Relaxed point defects in Ta3Ti26Nb3N32 (R3m)

Each is one defect in a periodic cell, named by the atoms that it adds and removes. Nearby atoms may have rearranged, and its site needn't be the most stable one. Unless it was free, the lattice is the bulk crystal's, which may come from another functional.

One N vacancy (N31Nb3Ta3Ti26), relaxed in r2SCAN:
63
Lattice="-6.0331 3.4832 4.9352 -6.0331 -3.4832 -4.9352 -12.0662 -6.9664 4.9352" pbc="T T T"
N -9.039 -1.747 -2.462
N -3.027 -1.747 -2.462
N -7.565 -4.368 -2.432
Nb -13.556 -6.106 -1.231
Nb -10.576 -6.106 -1.231
Ti -9.056 -3.459 -1.218
Ti -6.033 -3.483 -1.171
Ti -7.565 -0.877 -1.218
Ti -4.501 -0.877 -1.218
N -15.101 -5.214 0.024
N -9.032 -5.214 0.024
N -10.541 -2.631 -0.009
N -7.543 -2.611 -0.001
N -4.523 -2.611 -0.001
N -9.025 -0.005 -0.009
N -6.033 -0.021 0.024
N -3.042 -0.005 -0.009
N -13.611 -7.858 0.071
N -12.066 -5.183 0.071
Ta -16.646 -9.61 1.174
Ti -7.544 -4.355 1.207
Ti -9.014 -1.762 1.23
Ti -3.052 -1.762 1.23
Ta -12.066 -1.678 1.174
Ti -6.033 -1.739 1.207
Ti -15.072 -6.965 1.263
Ti -12.066 -6.966 1.284
Ti -13.57 -4.364 1.263
Ti -10.562 -4.364 1.263
Ti -7.535 0.879 1.263
Ti -4.531 0.879 1.263
N -6.033 -3.483 2.347
N -16.563 -6.109 2.448
N -15.057 -3.501 2.448
N -9.075 -3.501 2.448
N -7.539 -0.84 2.448
N -4.528 -0.84 2.448
N -18.099 -8.681 2.503
N -13.574 -6.096 2.472
N -10.559 -6.096 2.472
N -12.066 -3.471 2.474
N -10.534 -0.884 2.503
N -6.033 1.743 2.472
Ti -13.579 -7.84 3.694
Nb -18.099 -5.204 3.704
Ti -15.077 -5.228 3.681
Ti -12.066 -5.22 3.694
Ti -9.055 -5.228 3.681
Ti -13.557 -2.63 3.718
Ti -10.576 -2.63 3.718
Ti -9.043 0.024 3.718
Ti -6.033 0.007 3.681
N -13.582 -4.33 4.927
N -10.55 -4.33 4.927
N -12.066 -1.744 4.934
N -7.558 0.852 4.927
N -16.554 -4.375 5.007
Ta -13.52 -6.127 6.11
Ti -10.555 -0.872 6.142
Ti -15.093 -3.482 6.198
Ti -12.066 -3.442 6.166
N -13.603 -2.625 7.383
Ti -16.587 -4.357 8.629
